Relaxed structures from a DFT study of RuO adsorbed on Ru(0001) precovered with 3.9 O per nm²

They can include metastable forms and reference structures, such as a clean host or a free molecule. Learned potentials proposed many of the starting structures, and made any amorphous part.

A slab (O5Ru65), relaxed in rev-vdW-DF2 with the first 32 atoms held:
70
Lattice="10.8425 0 0 -5.4212 9.3898 0 0 0 22.5" pbc="T T F"
Ru 0 1.565 6
Ru 2.711 1.565 6
Ru 5.421 1.565 6
Ru 8.132 1.565 6
Ru -1.355 3.912 6
Ru 1.355 3.912 6
Ru 4.066 3.912 6
Ru 6.777 3.912 6
Ru -2.711 6.26 6
Ru 0 6.26 6
Ru 2.711 6.26 6
Ru 5.421 6.26 6
Ru -4.066 8.607 6
Ru -1.355 8.607 6
Ru 1.355 8.607 6
Ru 4.066 8.607 6
Ru 1.355 0.783 8.138
Ru 4.066 0.783 8.138
Ru 6.777 0.783 8.138
Ru 9.487 0.783 8.138
Ru 0 3.13 8.138
Ru 2.711 3.13 8.138
Ru 5.421 3.13 8.138
Ru 8.132 3.13 8.138
Ru -1.355 5.477 8.138
Ru 1.355 5.477 8.138
Ru 4.066 5.477 8.138
Ru 6.777 5.477 8.138
Ru -2.711 7.825 8.138
Ru 0 7.825 8.138
Ru 2.711 7.825 8.138
Ru 5.421 7.825 8.138
Ru -1.349 3.909 10.239
Ru 0.019 1.582 10.286
Ru 2.706 1.562 10.28
Ru 5.426 1.557 10.283
Ru 8.114 1.586 10.284
Ru 1.354 3.904 10.273
Ru 4.073 3.907 10.271
Ru 6.79 3.906 10.273
Ru -2.696 6.27 10.315
Ru -0.012 6.273 10.315
Ru 2.718 6.267 10.266
Ru 5.415 6.271 10.265
Ru -4.057 8.598 10.252
Ru -1.351 8.591 10.279
Ru 1.359 8.598 10.256
Ru 4.071 8.576 10.287
Ru 9.486 0.783 12.295
Ru 1.386 5.475 12.325
Ru 6.744 5.477 12.323
Ru 1.316 0.863 12.383
Ru 4.064 0.864 12.417
Ru 6.814 0.865 12.386
Ru 0.073 3.094 12.388
Ru 2.641 3.085 12.368
Ru 5.506 3.08 12.369
Ru 8.065 3.102 12.389
Ru -1.356 5.529 12.396
Ru 4.066 5.563 12.367
Ru -2.686 7.782 12.449
Ru 2.788 7.789 12.386
Ru 5.354 7.795 12.384
Ru -0.018 7.786 12.45
O -1.348 3.901 13.543
O -4.154 8.642 13.568
O 1.46 8.642 13.566
O -1.35 8.703 13.645
Ru 4.073 3.913 14.188
O 4.074 3.936 15.873

A slab (O5Ru65), relaxed in rev-vdW-DF2 with the first 32 atoms held:
70
Lattice="10.8425 0 0 -5.4212 9.3898 0 0 0 22.5" pbc="T T F"
Ru 0 1.565 6
Ru 2.711 1.565 6
Ru 5.421 1.565 6
Ru 8.132 1.565 6
Ru -1.355 3.912 6
Ru 1.355 3.912 6
Ru 4.066 3.912 6
Ru 6.777 3.912 6
Ru -2.711 6.26 6
Ru 0 6.26 6
Ru 2.711 6.26 6
Ru 5.421 6.26 6
Ru -4.066 8.607 6
Ru -1.355 8.607 6
Ru 1.355 8.607 6
Ru 4.066 8.607 6
Ru 1.355 0.783 8.138
Ru 4.066 0.783 8.138
Ru 6.777 0.783 8.138
Ru 9.487 0.783 8.138
Ru 0 3.13 8.138
Ru 2.711 3.13 8.138
Ru 5.421 3.13 8.138
Ru 8.132 3.13 8.138
Ru -1.355 5.477 8.138
Ru 1.355 5.477 8.138
Ru 4.066 5.477 8.138
Ru 6.777 5.477 8.138
Ru -2.711 7.825 8.138
Ru 0 7.825 8.138
Ru 2.711 7.825 8.138
Ru 5.421 7.825 8.138
Ru 5.426 1.564 10.237
Ru 0.006 1.574 10.282
Ru 2.73 1.558 10.263
Ru 8.124 1.558 10.264
Ru -1.332 3.92 10.288
Ru 1.331 3.925 10.287
Ru 4.078 3.927 10.304
Ru 6.763 3.929 10.306
Ru 0.004 6.236 10.273
Ru 5.424 6.242 10.255
Ru -2.712 6.253 10.258
Ru 2.722 6.251 10.257
Ru -4.06 8.598 10.279
Ru -1.372 8.632 10.274
Ru 1.37 8.63 10.276
Ru 4.064 8.604 10.277
Ru 2.706 3.146 12.311
Ru 8.135 3.143 12.311
Ru 0 7.834 12.288
Ru 1.481 0.695 12.383
Ru 6.851 0.749 12.388
Ru 9.37 0.698 12.381
Ru 3.998 0.754 12.388
Ru 5.42 3.185 12.385
Ru -0.001 3.263 12.437
Ru 4.097 5.436 12.446
Ru 6.751 5.439 12.449
Ru -1.284 5.469 12.372
Ru 1.289 5.471 12.373
Ru -2.669 7.906 12.384
Ru 2.668 7.906 12.379
Ru 5.42 7.912 12.433
O 5.427 1.567 13.543
O -2.613 6.293 13.571
O 2.624 6.296 13.57
O 5.425 6.36 13.652
Ru 0.009 1.3 14.124
O 0.024 3.111 14.418

A slab (O5Ru65), relaxed in rev-vdW-DF2 with the first 32 atoms held:
70
Lattice="10.8425 0 0 -5.4212 9.3898 0 0 0 22.5" pbc="T T F"
Ru 0 1.565 6
Ru 2.711 1.565 6
Ru 5.421 1.565 6
Ru 8.132 1.565 6
Ru -1.355 3.912 6
Ru 1.355 3.912 6
Ru 4.066 3.912 6
Ru 6.777 3.912 6
Ru -2.711 6.26 6
Ru 0 6.26 6
Ru 2.711 6.26 6
Ru 5.421 6.26 6
Ru -4.066 8.607 6
Ru -1.355 8.607 6
Ru 1.355 8.607 6
Ru 4.066 8.607 6
Ru 1.355 0.783 8.138
Ru 4.066 0.783 8.138
Ru 6.777 0.783 8.138
Ru 9.487 0.783 8.138
Ru 0 3.13 8.138
Ru 2.711 3.13 8.138
Ru 5.421 3.13 8.138
Ru 8.132 3.13 8.138
Ru -1.355 5.477 8.138
Ru 1.355 5.477 8.138
Ru 4.066 5.477 8.138
Ru 6.777 5.477 8.138
Ru -2.711 7.825 8.138
Ru 0 7.825 8.138
Ru 2.711 7.825 8.138
Ru 5.421 7.825 8.138
Ru -1.348 3.908 10.233
Ru 4.078 8.592 10.242
Ru 0 1.578 10.3
Ru 2.726 1.559 10.284
Ru 5.409 1.563 10.261
Ru 8.135 1.582 10.275
Ru 1.351 3.905 10.278
Ru 4.073 3.908 10.268
Ru 6.791 3.912 10.273
Ru -2.701 6.27 10.317
Ru -0.007 6.266 10.299
Ru 2.708 6.267 10.255
Ru 5.422 6.275 10.274
Ru -4.063 8.59 10.265
Ru -1.354 8.598 10.264
Ru 1.36 8.591 10.296
Ru 6.786 0.843 12.31
Ru 1.397 5.523 12.334
Ru 6.733 5.486 12.334
Ru 9.454 0.808 12.361
Ru 1.35 0.863 12.393
Ru 4.102 0.867 12.404
Ru 0.066 3.079 12.395
Ru 2.642 3.09 12.37
Ru 5.51 3.091 12.365
Ru 8.08 3.09 12.383
Ru -1.363 5.521 12.388
Ru 4.065 5.522 12.351
Ru -2.712 7.782 12.443
Ru 0.087 7.776 12.396
Ru 2.64 7.784 12.394
Ru 5.443 7.79 12.44
O -1.347 3.9 13.541
O -1.241 8.63 13.565
O 3.98 8.628 13.575
O -4.05 8.707 13.632
Ru 4.093 3.914 14.185
O 4.058 3.932 15.87

A slab (O5Ru65), relaxed in rev-vdW-DF2 with the first 32 atoms held:
70
Lattice="10.8425 0 0 -5.4212 9.3898 0 0 0 22.5" pbc="T T F"
Ru 0 1.565 6
Ru 2.711 1.565 6
Ru 5.421 1.565 6
Ru 8.132 1.565 6
Ru -1.355 3.912 6
Ru 1.355 3.912 6
Ru 4.066 3.912 6
Ru 6.777 3.912 6
Ru -2.711 6.26 6
Ru 0 6.26 6
Ru 2.711 6.26 6
Ru 5.421 6.26 6
Ru -4.066 8.607 6
Ru -1.355 8.607 6
Ru 1.355 8.607 6
Ru 4.066 8.607 6
Ru 1.355 0.783 8.138
Ru 4.066 0.783 8.138
Ru 6.777 0.783 8.138
Ru 9.487 0.783 8.138
Ru 0 3.13 8.138
Ru 2.711 3.13 8.138
Ru 5.421 3.13 8.138
Ru 8.132 3.13 8.138
Ru -1.355 5.477 8.138
Ru 1.355 5.477 8.138
Ru 4.066 5.477 8.138
Ru 6.777 5.477 8.138
Ru -2.711 7.825 8.138
Ru 0 7.825 8.138
Ru 2.711 7.825 8.138
Ru 5.421 7.825 8.138
Ru 2.719 1.562 10.232
Ru 5.429 6.259 10.24
Ru 5.43 1.544 10.28
Ru 0.02 1.553 10.262
Ru 8.119 1.552 10.268
Ru -1.355 3.942 10.258
Ru 1.379 3.906 10.289
Ru 4.047 3.928 10.276
Ru 6.786 3.928 10.276
Ru -2.721 6.231 10.302
Ru -0.009 6.268 10.262
Ru 2.711 6.257 10.306
Ru -4.082 8.617 10.29
Ru -1.325 8.606 10.306
Ru 1.339 8.605 10.255
Ru 4.083 8.599 10.278
Ru 9.56 0.792 12.315
Ru -0.029 3.103 12.3
Ru 5.397 3.088 12.346
Ru 8.234 3.071 12.338
Ru -2.701 7.81 12.313
Ru 1.277 0.732 12.39
Ru 4.086 0.762 12.376
Ru 6.763 0.88 12.434
Ru 2.725 3.22 12.404
Ru -1.428 5.436 12.404
Ru 1.416 5.403 12.396
Ru 3.97 5.457 12.402
Ru 2.746 7.846 12.376
Ru -0.054 7.861 12.444
Ru 5.409 7.903 12.386
Ru 6.817 5.475 12.469
O 2.687 1.565 13.539
O 0.004 6.156 13.567
O 5.344 6.322 13.572
O 1.419 8.655 13.586
Ru 6.86 3.558 14.216
O 6.843 3.392 15.891

A slab (O5Ru65), relaxed in rev-vdW-DF2 with the first 32 atoms held:
70
Lattice="10.8425 0 0 -5.4212 9.3898 0 0 0 22.5" pbc="T T F"
Ru 0 1.565 6
Ru 2.711 1.565 6
Ru 5.421 1.565 6
Ru 8.132 1.565 6
Ru -1.355 3.912 6
Ru 1.355 3.912 6
Ru 4.066 3.912 6
Ru 6.777 3.912 6
Ru -2.711 6.26 6
Ru 0 6.26 6
Ru 2.711 6.26 6
Ru 5.421 6.26 6
Ru -4.066 8.607 6
Ru -1.355 8.607 6
Ru 1.355 8.607 6
Ru 4.066 8.607 6
Ru 1.355 0.783 8.138
Ru 4.066 0.783 8.138
Ru 6.777 0.783 8.138
Ru 9.487 0.783 8.138
Ru 0 3.13 8.138
Ru 2.711 3.13 8.138
Ru 5.421 3.13 8.138
Ru 8.132 3.13 8.138
Ru -1.355 5.477 8.138
Ru 1.355 5.477 8.138
Ru 4.066 5.477 8.138
Ru 6.777 5.477 8.138
Ru -2.711 7.825 8.138
Ru 0 7.825 8.138
Ru 2.711 7.825 8.138
Ru 5.421 7.825 8.138
Ru 5.417 1.563 10.24
Ru 0.005 6.26 10.228
Ru 5.433 6.257 10.239
Ru 0.004 1.563 10.273
Ru 2.724 1.561 10.268
Ru 8.131 1.568 10.275
Ru -1.339 3.913 10.291
Ru 1.342 3.921 10.292
Ru 4.083 3.911 10.304
Ru 6.774 3.921 10.268
Ru -2.726 6.248 10.303
Ru 2.712 6.245 10.295
Ru -4.084 8.604 10.26
Ru -1.346 8.619 10.277
Ru 1.338 8.609 10.277
Ru 4.089 8.604 10.269
Ru 2.729 3.192 12.328
Ru -2.718 7.867 12.313
Ru 2.709 7.88 12.31
Ru 1.468 0.692 12.382
Ru 4.009 0.73 12.387
Ru 6.824 0.708 12.386
Ru 9.366 0.707 12.382
Ru 5.401 3.114 12.439
Ru 8.162 3.145 12.369
Ru -0.004 3.208 12.414
Ru 1.445 5.439 12.395
Ru -1.393 5.474 12.365
Ru 3.991 5.452 12.39
Ru 6.819 5.49 12.434
Ru -0.007 7.845 12.368
Ru 5.416 7.892 12.416
O 0.025 6.244 13.548
O 5.41 1.441 13.593
O 6.849 3.876 13.645
O 5.34 6.298 13.582
Ru 0.015 1.298 14.136
O 0.094 3.112 14.397
